Relaxed crystal structures

Ge5Se4S (Cm), relaxed in r2SCAN:
{"group": "Cm", "cell": {"a": 13.279, "b": 3.879, "c": 10.817, "beta": 122.72}, "sites": [["Ge", "2a", 0, 0, 0.04], ["Ge", "2a", 0.1966, 0, 0.8386], ["Ge", "2a", 0.8036, 0, 0.2456], ["Ge", "2a", 0.3964, 0, 0.6354], ["Ge", "2a", 0.5911, 0, 0.4352], ["Se", "2a", 0.1995, 0, 0.3001], ["Se", "2a", 0.7955, 0, 0.6918], ["Se", "2a", 0.3967, 0, 0.0943], ["Se", "2a", 0.5972, 0, 0.8971], ["S", "2a", -0.0035, 0, 0.4855]]}

GeSe (P213), relaxed in r2SCAN:
{"group": "P2_13", "cell": {"a": 5.861}, "sites": [["Ge", "4a", 0.0273, 0.0273, 0.0273], ["Se", "4a", 0.5362, 0.5362, 0.5362]]}

EuGe39Se32S8 (P1), relaxed in r2SCAN:
{"group": "P1", "cell": {"a": 13.05, "b": 13.066, "c": 13.144, "alpha": 113.13, "beta": 89.71, "gamma": 78.22}, "sites": [["Eu", "1a", 0.0014, -0.0122, -0.0122], ["Ge", "1a", 0.4063, 0.0147, 0.221], ["Ge", "1a", 0.8008, 0.0195, 0.4262], ["Ge", "1a", 0.203, 0.009, 0.6171], ["Ge", "1a", 0.6022, 0.0052, 0.8268], ["Ge", "1a", 0.5037, 0.5118, 0.0224], ["Ge", "1a", 0.9012, 0.5185, 0.2199], ["Ge", "1a", 0.3022, 0.5168, 0.4215], ["Ge", "1a", 0.7007, 0.5079, 0.6177], ["Ge", "1a", 0.1052, 0.5046, 0.8234], ["Ge", "1a", 0.0761, 0.9898, 0.305], ["Ge", "1a", 0.4866, 0.9874, 0.4976], ["Ge", "1a", 0.888, 0.9874, 0.6972], ["Ge", "1a", 0.2966, 0.9864, 0.9043], ["Ge", "1a", 0.6896, 0.982, 0.0996], ["Ge", "1a", 0.5824, 0.4902, 0.3059], ["Ge", "1a", 0.988, 0.487, 0.4963], ["Ge", "1a", 0.3905, 0.4847, 0.6981], ["Ge", "1a", 0.7894, 0.4918, 0.9017], ["Ge", "1a", 0.1917, 0.4804, 0.0956], ["Ge", "1a", 0.8443, 0.2665, 0.2886], ["Ge", "1a", 0.244, 0.2604, 0.488], ["Ge", "1a", 0.6479, 0.2569, 0.687], ["Ge", "1a", 0.0491, 0.2627, 0.89], ["Ge", "1a", 0.4376, 0.2599, 0.0923], ["Ge", "1a", 0.3399, 0.764, 0.2935], ["Ge", "1a", 0.7411, 0.7652, 0.4925], ["Ge", "1a", 0.1461, 0.7501, 0.6816], ["Ge", "1a", 0.5498, 0.7607, 0.891], ["Ge", "1a", 0.93, 0.7615, 0.0996], ["Ge", "1a", 0.1727, 0.2364, 0.1875], ["Ge", "1a", 0.5721, 0.2382, 0.3994], ["Ge", "1a", 0.9645, 0.232, 0.5836], ["Ge", "1a", 0.3665, 0.2337, 0.7913], ["Ge", "1a", 0.7683, 0.2482, 0.9959], ["Ge", "1a", 0.6662, 0.7445, 0.1926], ["Ge", "1a", 0.0677, 0.7347, 0.3947], ["Ge", "1a", 0.4622, 0.7323, 0.5843], ["Ge", "1a", 0.861, 0.7324, 0.7869], ["Ge", "1a", 0.2675, 0.7378, 0.9913], ["Se", "1a", 0.0552, 0.2692, 0.4295], ["Se", "1a", 0.4556, 0.2676, 0.6362], ["Se", "1a", 0.8589, 0.2759, 0.837], ["Se", "1a", 0.6529, 0.2735, 0.2406], ["Se", "1a", 0.5535, 0.7701, 0.4321], ["Se", "1a", 0.9526, 0.7685, 0.6349], ["Se", "1a", 0.3602, 0.7696, 0.8375], ["Se", "1a", 0.151, 0.7725, 0.2397], ["Se", "1a", 0.9266, 0.2437, 0.1034], ["Se", "1a", 0.3346, 0.2326, 0.3023], ["Se", "1a", 0.1287, 0.2245, 0.6938], ["Se", "1a", 0.5268, 0.2223, 0.9009], ["Se", "1a", 0.4269, 0.7294, 0.1031], ["Se", "1a", 0.8278, 0.7391, 0.305], ["Se", "1a", 0.6254, 0.7246, 0.6943], ["Se", "1a", 0.0193, 0.7254, 0.9025], ["Se", "1a", 0.204, 0.0197, 0.0868], ["Se", "1a", 0.593, 0.0222, 0.2888], ["Se", "1a", 0.3875, 0.0172, 0.6807], ["Se", "1a", 0.7922, 0.0246, 0.8856], ["Se", "1a", 0.6888, 0.5246, 0.0859], ["Se", "1a", 0.0891, 0.5195, 0.2816], ["Se", "1a", 0.8867, 0.5166, 0.6785], ["Se", "1a", 0.291, 0.5198, 0.8823], ["Se", "1a", 0.9167, 0.9735, 0.1927], ["Se", "1a", 0.3261, 0.9811, 0.3832], ["Se", "1a", 0.7249, 0.9833, 0.5916], ["Se", "1a", 0.1354, 0.9703, 0.7843], ["Se", "1a", 0.427, 0.4766, 0.1835], ["Se", "1a", 0.8271, 0.4857, 0.3839], ["Se", "1a", 0.2306, 0.4776, 0.584], ["Se", "1a", 0.6319, 0.477, 0.7845], ["S", "1a", 0.257, 0.2765, 0.0442], ["S", "1a", 0.7513, 0.7775, 0.0465], ["S", "1a", 0.7252, 0.2262, 0.5051], ["S", "1a", 0.2212, 0.7217, 0.5008], ["S", "1a", 0.9806, 0.0282, 0.482], ["S", "1a", 0.4797, 0.5283, 0.4777], ["S", "1a", 0.5415, 0.9663, 0.9804], ["S", "1a", 0.0451, 0.4655, 0.9767]]}

NaGdGe38Se32S8 (P1), relaxed in r2SCAN:
{"group": "P1", "cell": {"a": 13.12, "b": 13.132, "c": 13.013, "alpha": 114.23, "beta": 90.38, "gamma": 77.61}, "sites": [["Gd", "1a", 0.7036, 0.0005, 0.0968], ["Na", "1a", 0.1992, 0.4949, 0.0946], ["Ge", "1a", 0.0091, 0.015, 0.0166], ["Ge", "1a", 0.4052, 0.0154, 0.2206], ["Ge", "1a", 0.8044, 0.0174, 0.4242], ["Ge", "1a", 0.2009, 0.0079, 0.6188], ["Ge", "1a", 0.6006, 0.0083, 0.8208], ["Ge", "1a", 0.5054, 0.5118, 0.0205], ["Ge", "1a", 0.9121, 0.5149, 0.2239], ["Ge", "1a", 0.2997, 0.5182, 0.422], ["Ge", "1a", 0.7004, 0.5054, 0.6176], ["Ge", "1a", 0.096, 0.5055, 0.8177], ["Ge", "1a", 0.0822, 0.9881, 0.3081], ["Ge", "1a", 0.4837, 0.9841, 0.5004], ["Ge", "1a", 0.8886, 0.9816, 0.6999], ["Ge", "1a", 0.2877, 0.9861, 0.9014], ["Ge", "1a", 0.5765, 0.4939, 0.306], ["Ge", "1a", 0.9865, 0.488, 0.5], ["Ge", "1a", 0.3877, 0.4828, 0.7019], ["Ge", "1a", 0.7873, 0.4868, 0.8992], ["Ge", "1a", 0.8508, 0.2656, 0.2938], ["Ge", "1a", 0.2439, 0.2651, 0.4899], ["Ge", "1a", 0.6443, 0.2581, 0.6888], ["Ge", "1a", 0.0449, 0.2791, 0.8945], ["Ge", "1a", 0.4397, 0.255, 0.0885], ["Ge", "1a", 0.3398, 0.7661, 0.2933], ["Ge", "1a", 0.7427, 0.7606, 0.4878], ["Ge", "1a", 0.1454, 0.759, 0.6898], ["Ge", "1a", 0.5453, 0.7651, 0.8895], ["Ge", "1a", 0.938, 0.7582, 0.0871], ["Ge", "1a", 0.1794, 0.2441, 0.1812], ["Ge", "1a", 0.5749, 0.2363, 0.4], ["Ge", "1a", 0.9678, 0.2365, 0.5843], ["Ge", "1a", 0.3669, 0.2338, 0.7894], ["Ge", "1a", 0.7701, 0.2502, 0.9969], ["Ge", "1a", 0.6727, 0.7427, 0.1884], ["Ge", "1a", 0.0679, 0.7376, 0.4051], ["Ge", "1a", 0.4642, 0.7302, 0.5827], ["Ge", "1a", 0.8636, 0.7341, 0.791], ["Ge", "1a", 0.2673, 0.7375, 0.9902], ["Se", "1a", 0.0573, 0.2664, 0.4254], ["Se", "1a", 0.454, 0.2609, 0.6276], ["Se", "1a", 0.856, 0.2675, 0.8309], ["Se", "1a", 0.6629, 0.2569, 0.2316], ["Se", "1a", 0.5545, 0.7607, 0.4229], ["Se", "1a", 0.9522, 0.7636, 0.6319], ["Se", "1a", 0.3569, 0.7644, 0.8307], ["Se", "1a", 0.1503, 0.7688, 0.239], ["Se", "1a", 0.935, 0.2344, 0.1025], ["Se", "1a", 0.3363, 0.2336, 0.302], ["Se", "1a", 0.1308, 0.2259, 0.6942], ["Se", "1a", 0.5297, 0.2258, 0.898], ["Se", "1a", 0.4285, 0.7308, 0.1031], ["Se", "1a", 0.8331, 0.7338, 0.302], ["Se", "1a", 0.6271, 0.7234, 0.6932], ["Se", "1a", 0.0261, 0.7269, 0.8982], ["Se", "1a", 0.1897, 0.0203, 0.0887], ["Se", "1a", 0.5892, 0.0214, 0.293], ["Se", "1a", 0.3863, 0.013, 0.6841], ["Se", "1a", 0.7856, 0.0251, 0.8956], ["Se", "1a", 0.6887, 0.5231, 0.0892], ["Se", "1a", 0.0874, 0.5253, 0.3026], ["Se", "1a", 0.8828, 0.5166, 0.6864], ["Se", "1a", 0.2858, 0.5168, 0.8858], ["Se", "1a", 0.9189, 0.9819, 0.178], ["Se", "1a", 0.3227, 0.9862, 0.3841], ["Se", "1a", 0.7277, 0.9812, 0.5872], ["Se", "1a", 0.1262, 0.98, 0.7853], ["Se", "1a", 0.4228, 0.4795, 0.1823], ["Se", "1a", 0.8243, 0.4847, 0.3854], ["Se", "1a", 0.2276, 0.4836, 0.5853], ["Se", "1a", 0.624, 0.478, 0.7843], ["S", "1a", 0.2703, 0.2557, 0.0309], ["S", "1a", 0.7602, 0.7691, 0.0381], ["S", "1a", 0.7278, 0.2228, 0.505], ["S", "1a", 0.2247, 0.7254, 0.5069], ["S", "1a", 0.9823, 0.0288, 0.4822], ["S", "1a", 0.4804, 0.5244, 0.4775], ["S", "1a", 0.5344, 0.9736, 0.9733], ["S", "1a", 0.0238, 0.4809, 0.9685]]}

Ge5Se4S (C2/m), relaxed in HSEsol:
{"group": "C2/m", "cell": {"a": 12.915, "b": 3.906, "c": 9.566, "beta": 119.54}, "sites": [["Ge", "2a", 0, 0, 0], ["Ge", "4i", 0.1965, 0, 0.7942], ["Ge", "4i", 0.4027, 0, 0.5948], ["Se", "4i", 0.198, 0, 0.3028], ["Se", "4i", 0.3977, 0, 0.0979], ["S", "2c", 0, 0, 0.5]]}

GdGe39AsSe32S7 (P1), relaxed in r2SCAN:
{"group": "P1", "cell": {"a": 12.937, "b": 13.04, "c": 13.107, "alpha": 113.24, "beta": 89.39, "gamma": 77.9}, "sites": [["Gd", "1a", 0.4032, 0.9949, 0.1844], ["As", "1a", 0.0137, 0.4901, 0.995], ["Ge", "1a", 0.6953, 0.9726, 0.0972], ["Ge", "1a", 0.1802, 0.4892, 0.0984], ["Ge", "1a", -0.0014, 0.0148, 0.028], ["Ge", "1a", 0.8035, 0.0192, 0.427], ["Ge", "1a", 0.1986, 0.0124, 0.6211], ["Ge", "1a", 0.6022, 0.0116, 0.8285], ["Ge", "1a", 0.5091, 0.5098, 0.0212], ["Ge", "1a", 0.9075, 0.5155, 0.2201], ["Ge", "1a", 0.303, 0.5201, 0.423], ["Ge", "1a", 0.7033, 0.5077, 0.6194], ["Ge", "1a", 0.0971, 0.5124, 0.8302], ["Ge", "1a", 0.0781, 0.9917, 0.3079], ["Ge", "1a", 0.4848, 0.9858, 0.4936], ["Ge", "1a", 0.8862, 0.9848, 0.7013], ["Ge", "1a", 0.2904, 0.9858, 0.8914], ["Ge", "1a", 0.5855, 0.4885, 0.3055], ["Ge", "1a", 0.9855, 0.4868, 0.4999], ["Ge", "1a", 0.3883, 0.4854, 0.698], ["Ge", "1a", 0.7949, 0.4831, 0.9016], ["Ge", "1a", 0.8419, 0.266, 0.296], ["Ge", "1a", 0.2441, 0.2637, 0.4867], ["Ge", "1a", 0.6439, 0.2589, 0.6854], ["Ge", "1a", 0.0421, 0.272, 0.8958], ["Ge", "1a", 0.4352, 0.268, 0.0926], ["Ge", "1a", 0.3365, 0.7673, 0.2927], ["Ge", "1a", 0.7429, 0.7617, 0.4875], ["Ge", "1a", 0.1455, 0.7574, 0.6844], ["Ge", "1a", 0.5468, 0.7522, 0.8827], ["Ge", "1a", 0.9411, 0.752, 0.0853], ["Ge", "1a", 0.1728, 0.2485, 0.1883], ["Ge", "1a", 0.5701, 0.233, 0.3944], ["Ge", "1a", 0.9651, 0.2358, 0.5871], ["Ge", "1a", 0.3639, 0.2351, 0.7888], ["Ge", "1a", 0.7671, 0.2397, 0.9949], ["Ge", "1a", 0.6724, 0.7384, 0.1882], ["Ge", "1a", 0.0686, 0.7376, 0.3988], ["Ge", "1a", 0.4639, 0.7317, 0.582], ["Ge", "1a", 0.8644, 0.7346, 0.7905], ["Ge", "1a", 0.2611, 0.736, 0.9846], ["Se", "1a", 0.0548, 0.267, 0.4275], ["Se", "1a", 0.4514, 0.2656, 0.6308], ["Se", "1a", 0.8545, 0.2652, 0.8325], ["Se", "1a", 0.6527, 0.2684, 0.2365], ["Se", "1a", 0.5542, 0.7666, 0.4251], ["Se", "1a", 0.9524, 0.7654, 0.6314], ["Se", "1a", 0.3557, 0.767, 0.8281], ["Se", "1a", 0.1482, 0.7709, 0.2359], ["Se", "1a", 0.9313, 0.2342, 0.1047], ["Se", "1a", 0.3339, 0.2385, 0.2977], ["Se", "1a", 0.1285, 0.2308, 0.6973], ["Se", "1a", 0.5294, 0.229, 0.8991], ["Se", "1a", 0.4261, 0.7399, 0.1011], ["Se", "1a", 0.835, 0.7355, 0.2993], ["Se", "1a", 0.629, 0.7278, 0.6929], ["Se", "1a", 0.0276, 0.7337, 0.8991], ["Se", "1a", 0.1993, 0.022, 0.0867], ["Se", "1a", 0.5969, 0.0134, 0.2847], ["Se", "1a", 0.3883, 0.0165, 0.6809], ["Se", "1a", 0.7908, 0.0177, 0.8902], ["Se", "1a", 0.6936, 0.5182, 0.0884], ["Se", "1a", 0.0916, 0.5197, 0.2917], ["Se", "1a", 0.8886, 0.5158, 0.6871], ["Se", "1a", 0.2917, 0.5187, 0.885], ["Se", "1a", 0.9189, 0.9839, 0.1895], ["Se", "1a", 0.3204, 0.9835, 0.3832], ["Se", "1a", 0.7217, 0.9825, 0.5916], ["Se", "1a", 0.1255, 0.9792, 0.7871], ["Se", "1a", 0.4254, 0.4844, 0.1863], ["Se", "1a", 0.8225, 0.485, 0.3889], ["Se", "1a", 0.2254, 0.4833, 0.5851], ["Se", "1a", 0.6258, 0.4778, 0.7848], ["S", "1a", 0.2558, 0.2801, 0.0404], ["S", "1a", 0.7581, 0.7656, 0.0367], ["S", "1a", 0.7246, 0.2248, 0.501], ["S", "1a", 0.225, 0.728, 0.5016], ["S", "1a", 0.9822, 0.0286, 0.4848], ["S", "1a", 0.4839, 0.5264, 0.4798], ["S", "1a", 0.5324, 0.9646, 0.9904]]}

GdGe39SbSe32S7 (P1), relaxed in r2SCAN:
{"group": "P1", "cell": {"a": 13.018, "b": 13.11, "c": 13.176, "alpha": 113.41, "beta": 89.68, "gamma": 77.67}, "sites": [["Gd", "1a", 0.3974, 0.996, 0.2016], ["Sb", "1a", 0.512, 0.9898, 0.9907], ["Ge", "1a", 0.6853, 0.9853, 0.1123], ["Ge", "1a", 0.1919, 0.4786, 0.0925], ["Ge", "1a", 0.0045, 0.0071, 0.025], ["Ge", "1a", 0.8068, 0.015, 0.4224], ["Ge", "1a", 0.2, 0.0081, 0.6257], ["Ge", "1a", 0.6034, 0.0213, 0.8206], ["Ge", "1a", 0.5025, 0.5148, 0.0242], ["Ge", "1a", 0.9032, 0.5109, 0.2178], ["Ge", "1a", 0.2989, 0.5221, 0.424], ["Ge", "1a", 0.7, 0.5063, 0.6151], ["Ge", "1a", 0.1022, 0.5049, 0.8239], ["Ge", "1a", 0.0826, 0.988, 0.3078], ["Ge", "1a", 0.4814, 0.9884, 0.5046], ["Ge", "1a", 0.8883, 0.9858, 0.7], ["Ge", "1a", 0.2913, 0.982, 0.899], ["Ge", "1a", 0.5807, 0.4922, 0.3069], ["Ge", "1a", 0.9874, 0.4852, 0.4959], ["Ge", "1a", 0.389, 0.485, 0.6978], ["Ge", "1a", 0.789, 0.4872, 0.8985], ["Ge", "1a", 0.8413, 0.2615, 0.2925], ["Ge", "1a", 0.2463, 0.2641, 0.4867], ["Ge", "1a", 0.649, 0.2533, 0.6824], ["Ge", "1a", 0.0505, 0.2616, 0.8897], ["Ge", "1a", 0.4418, 0.2607, 0.0864], ["Ge", "1a", 0.3363, 0.767, 0.2973], ["Ge", "1a", 0.7406, 0.7624, 0.4896], ["Ge", "1a", 0.1394, 0.7607, 0.6878], ["Ge", "1a", 0.5378, 0.755, 0.883], ["Ge", "1a", 0.9345, 0.7592, 0.0922], ["Ge", "1a", 0.1746, 0.2462, 0.1892], ["Ge", "1a", 0.5709, 0.2364, 0.3998], ["Ge", "1a", 0.9661, 0.2324, 0.5848], ["Ge", "1a", 0.3655, 0.2387, 0.7909], ["Ge", "1a", 0.7704, 0.238, 0.994], ["Ge", "1a", 0.6673, 0.7417, 0.1891], ["Ge", "1a", 0.0654, 0.7348, 0.3965], ["Ge", "1a", 0.46, 0.7341, 0.5837], ["Ge", "1a", 0.8594, 0.7338, 0.7895], ["Ge", "1a", 0.2562, 0.7386, 0.9862], ["Se", "1a", 0.0569, 0.2674, 0.4294], ["Se", "1a", 0.455, 0.2657, 0.6324], ["Se", "1a", 0.8595, 0.2715, 0.8384], ["Se", "1a", 0.651, 0.2714, 0.2399], ["Se", "1a", 0.5512, 0.7698, 0.4312], ["Se", "1a", 0.9478, 0.7677, 0.6352], ["Se", "1a", 0.3481, 0.7641, 0.8285], ["Se", "1a", 0.149, 0.7695, 0.2402], ["Se", "1a", 0.933, 0.2245, 0.1031], ["Se", "1a", 0.3334, 0.2402, 0.2999], ["Se", "1a", 0.1291, 0.2258, 0.6952], ["Se", "1a", 0.5292, 0.2403, 0.9005], ["Se", "1a", 0.4173, 0.7451, 0.1057], ["Se", "1a", 0.8284, 0.7292, 0.2998], ["Se", "1a", 0.6222, 0.7238, 0.6933], ["Se", "1a", 0.0206, 0.723, 0.8997], ["Se", "1a", 0.1984, 0.0214, 0.0912], ["Se", "1a", 0.592, 0.0191, 0.298], ["Se", "1a", 0.3866, 0.0199, 0.692], ["Se", "1a", 0.7911, 0.0215, 0.8862], ["Se", "1a", 0.6879, 0.5228, 0.0829], ["Se", "1a", 0.09, 0.5172, 0.2804], ["Se", "1a", 0.8852, 0.5168, 0.6775], ["Se", "1a", 0.29, 0.5201, 0.8834], ["Se", "1a", 0.9254, 0.9765, 0.1866], ["Se", "1a", 0.3157, 0.9847, 0.3969], ["Se", "1a", 0.7277, 0.9791, 0.5827], ["Se", "1a", 0.1201, 0.9797, 0.7887], ["Se", "1a", 0.4249, 0.489, 0.1873], ["Se", "1a", 0.8278, 0.4793, 0.3806], ["Se", "1a", 0.2274, 0.4835, 0.5867], ["Se", "1a", 0.6323, 0.4718, 0.7799], ["S", "1a", 0.2603, 0.2719, 0.0386], ["S", "1a", 0.7528, 0.7778, 0.0473], ["S", "1a", 0.7272, 0.2209, 0.5004], ["S", "1a", 0.2175, 0.7272, 0.5033], ["S", "1a", 0.9852, 0.0275, 0.4822], ["S", "1a", 0.478, 0.5301, 0.4783], ["S", "1a", 0.0427, 0.4672, 0.9781]]}

GdGe39PSe32S7 (P1), relaxed in r2SCAN:
{"group": "P1", "cell": {"a": 13.015, "b": 12.991, "c": 13.094, "alpha": 112.81, "beta": 89.84, "gamma": 78.3}, "sites": [["Gd", "1a", 0.4029, 0.997, 0.1872], ["P", "1a", 0.5239, 0.9729, 0.9904], ["Ge", "1a", 0.6804, 0.9811, 0.0969], ["Ge", "1a", 0.1901, 0.4825, 0.0943], ["Ge", "1a", -0.0008, 0.0097, 0.0244], ["Ge", "1a", 0.8031, 0.0166, 0.4252], ["Ge", "1a", 0.2003, 0.0092, 0.6216], ["Ge", "1a", 0.5948, 0.0098, 0.8362], ["Ge", "1a", 0.5041, 0.5125, 0.0216], ["Ge", "1a", 0.9026, 0.5142, 0.2191], ["Ge", "1a", 0.3001, 0.5227, 0.4237], ["Ge", "1a", 0.6994, 0.51, 0.6181], ["Ge", "1a", 0.102, 0.5068, 0.8238], ["Ge", "1a", 0.0799, 0.9908, 0.3074], ["Ge", "1a", 0.4828, 0.9887, 0.4972], ["Ge", "1a", 0.8847, 0.9866, 0.7031], ["Ge", "1a", 0.2926, 0.986, 0.8958], ["Ge", "1a", 0.5822, 0.4921, 0.3076], ["Ge", "1a", 0.9876, 0.4865, 0.4976], ["Ge", "1a", 0.3897, 0.4863, 0.6983], ["Ge", "1a", 0.79, 0.4868, 0.8997], ["Ge", "1a", 0.8409, 0.2621, 0.2941], ["Ge", "1a", 0.2454, 0.262, 0.4867], ["Ge", "1a", 0.6477, 0.2541, 0.685], ["Ge", "1a", 0.0497, 0.2614, 0.8908], ["Ge", "1a", 0.439, 0.2635, 0.0913], ["Ge", "1a", 0.336, 0.7689, 0.2958], ["Ge", "1a", 0.7401, 0.7621, 0.49], ["Ge", "1a", 0.1424, 0.7587, 0.6869], ["Ge", "1a", 0.5426, 0.7648, 0.8916], ["Ge", "1a", 0.9337, 0.7591, 0.0915], ["Ge", "1a", 0.1734, 0.2458, 0.1892], ["Ge", "1a", 0.5704, 0.2334, 0.3966], ["Ge", "1a", 0.9655, 0.2315, 0.5848], ["Ge", "1a", 0.3664, 0.2347, 0.7906], ["Ge", "1a", 0.7688, 0.235, 0.9932], ["Ge", "1a", 0.6691, 0.7403, 0.1867], ["Ge", "1a", 0.0671, 0.7357, 0.3959], ["Ge", "1a", 0.4631, 0.734, 0.5839], ["Ge", "1a", 0.8627, 0.7324, 0.7887], ["Ge", "1a", 0.2598, 0.7386, 0.9843], ["Se", "1a", 0.0556, 0.2684, 0.4294], ["Se", "1a", 0.4544, 0.2678, 0.6344], ["Se", "1a", 0.8587, 0.2702, 0.8377], ["Se", "1a", 0.6509, 0.2725, 0.2394], ["Se", "1a", 0.5518, 0.7707, 0.4285], ["Se", "1a", 0.9502, 0.7683, 0.6341], ["Se", "1a", 0.3533, 0.7692, 0.8298], ["Se", "1a", 0.1484, 0.7724, 0.2381], ["Se", "1a", 0.9315, 0.2274, 0.1049], ["Se", "1a", 0.3326, 0.2405, 0.3008], ["Se", "1a", 0.129, 0.2274, 0.6965], ["Se", "1a", 0.5286, 0.2312, 0.9031], ["Se", "1a", 0.4215, 0.7425, 0.104], ["Se", "1a", 0.8299, 0.7326, 0.3009], ["Se", "1a", 0.6261, 0.7281, 0.6961], ["Se", "1a", 0.0239, 0.7253, 0.9007], ["Se", "1a", 0.1987, 0.021, 0.0879], ["Se", "1a", 0.5941, 0.0163, 0.2892], ["Se", "1a", 0.3881, 0.0168, 0.6844], ["Se", "1a", 0.7901, 0.0159, 0.8891], ["Se", "1a", 0.6889, 0.5199, 0.0837], ["Se", "1a", 0.09, 0.518, 0.282], ["Se", "1a", 0.8866, 0.5149, 0.6789], ["Se", "1a", 0.2909, 0.5197, 0.883], ["Se", "1a", 0.922, 0.9767, 0.1856], ["Se", "1a", 0.3192, 0.984, 0.3864], ["Se", "1a", 0.725, 0.9792, 0.587], ["Se", "1a", 0.126, 0.9779, 0.7871], ["Se", "1a", 0.4258, 0.4839, 0.1851], ["Se", "1a", 0.8275, 0.4799, 0.3815], ["Se", "1a", 0.2283, 0.4813, 0.5853], ["Se", "1a", 0.6322, 0.4728, 0.7819], ["S", "1a", 0.2577, 0.277, 0.041], ["S", "1a", 0.7536, 0.7743, 0.0413], ["S", "1a", 0.7252, 0.2226, 0.5025], ["S", "1a", 0.2203, 0.7283, 0.5036], ["S", "1a", 0.9832, 0.0261, 0.4822], ["S", "1a", 0.48, 0.529, 0.4789], ["S", "1a", 0.0418, 0.4672, 0.9779]]}
